Relaxed crystal structures

ScCrGe2 (Pbam), relaxed in r2SCAN:
{"group": "Pbam", "cell": {"a": 9.626, "b": 10.372, "c": 8.036}, "sites": [["Sc", "4g", 0.1676, 0.18, 0], ["Sc", "8i", 0.1707, 0.4526, 0.2479], ["Cr", "4e", 0, 0, 0.2427], ["Cr", "8i", 0.08, 0.7508, 0.2524], ["Ge", "4g", 0.0391, 0.6154, 0], ["Ge", "4g", 0.1384, 0.8974, 0], ["Ge", "4h", 0.0406, 0.6139, 0.5], ["Ge", "4h", 0.1272, 0.9089, 0.5], ["Ge", "8i", 0.1698, 0.1835, 0.3438]]}
